Relaxed crystal structures

Cu2S (Pn-3m), relaxed in r2SCAN+rVV10:
{"group": "Pn-3m", "origin": 2, "cell": {"a": 4.886}, "sites": [["Cu", "4b", 0, 0, 0], ["S", "2a", 0.25, 0.25, 0.25]]}

NaCu3S2 (R-3m), relaxed in r2SCAN+rVV10:
{"group": "R-3m", "cell": {"a": 4.984, "c": 17.302}, "sites": [["Na", "3a", 0, 0, 0], ["Cu", "9d", 0.5, 0, 0.5], ["S", "6c", 0, 0, 0.2608]]}

NaCu3S2 (P-3m1), relaxed in r2SCAN+rVV10:
{"group": "P-3m1", "cell": {"a": 5.017, "c": 5.521}, "sites": [["Na", "1a", 0, 0, 0], ["Cu", "3f", 0.5, 0, 0.5], ["S", "2d", "1/3", "2/3", 0.2074]]}

KNaCu6S4 (P-3m1), relaxed in r2SCAN+rVV10:
{"group": "P-3m1", "cell": {"a": 5.08, "c": 11.387}, "sites": [["K", "1a", 0, 0, 0], ["Na", "1b", 0, 0, 0.5], ["Cu", "6i", 0.5004, 0.4996, 0.2614], ["S", "2d", "1/3", "2/3", 0.1218], ["S", "2d", "1/3", "2/3", 0.5982]]}

KCu3S2 (R-3m), relaxed in r2SCAN+rVV10:
{"group": "R-3m", "cell": {"a": 5.061, "c": 19.206}, "sites": [["K", "3a", 0, 0, 0], ["Cu", "9d", 0.5, 0, 0.5], ["S", "6c", 0, 0, 0.2502]]}

KNaCu6S4 (R-3m), relaxed in r2SCAN+rVV10:
{"group": "R-3m", "cell": {"a": 5.059, "c": 35.057}, "sites": [["K", "3a", 0, 0, 0], ["Na", "3b", 0, 0, 0.5], ["Cu", "18h", 0.5003, 0.4997, 0.0855], ["S", "6c", 0, 0, 0.3732], ["S", "6c", 0, 0, 0.202]]}

KNaCu6S4 (R-3m), relaxed in r2SCAN:
{"group": "R-3m", "cell": {"a": 5.095, "c": 35.858}, "sites": [["K", "3a", 0, 0, 0], ["Na", "3b", 0, 0, 0.5], ["Cu", "18h", 0.5002, 0.4998, 0.0859], ["S", "6c", 0, 0, 0.3748], ["S", "6c", 0, 0, 0.2029]]}

KNaCu6S4 (C2/m), relaxed in r2SCAN+rVV10:
{"group": "C2/m", "cell": {"a": 14.419, "b": 3.824, "c": 16.115, "beta": 115.88}, "sites": [["K", "4i", 0.1358, 0, 0.0226], ["Na", "4i", 0.1355, 0, 0.5221], ["Cu", "4i", 0.0771, 0, 0.2131], ["Cu", "4i", 0.0468, 0, 0.6947], ["Cu", "4i", 0.3302, 0, 0.3049], ["Cu", "4i", 0.2952, 0, 0.7795], ["Cu", "4i", 0.418, 0, 0.1867], ["Cu", "4i", 0.389, 0, 0.6701], ["S", "4i", 0.2151, 0, 0.3607], ["S", "4i", 0.1842, 0, 0.8406], ["S", "4i", 0.5027, 0, 0.3965], ["S", "4i", 0.469, 0, 0.8766]]}

KNaCu6S4 (Cm), relaxed in r2SCAN+rVV10:
{"group": "Cm", "cell": {"a": 14.362, "b": 3.814, "c": 8.092, "beta": 114.89}, "sites": [["K", "2a", 0.135, 0, 0.044], ["Na", "2a", 0.8672, 0, 0.9407], ["Cu", "2a", 0.057, 0, 0.4094], ["Cu", "2a", 0.9362, 0, 0.5949], ["Cu", "2a", 0.3051, 0, 0.5722], ["Cu", "2a", 0.6802, 0, 0.4146], ["Cu", "2a", 0.4029, 0, 0.3597], ["Cu", "2a", 0.5925, 0, 0.6453], ["S", "2a", 0.1964, 0, 0.7013], ["S", "2a", 0.8002, 0, 0.3095], ["S", "2a", 0.4772, 0, 0.7704], ["S", "2a", 0.5096, 0, 0.2219]]}
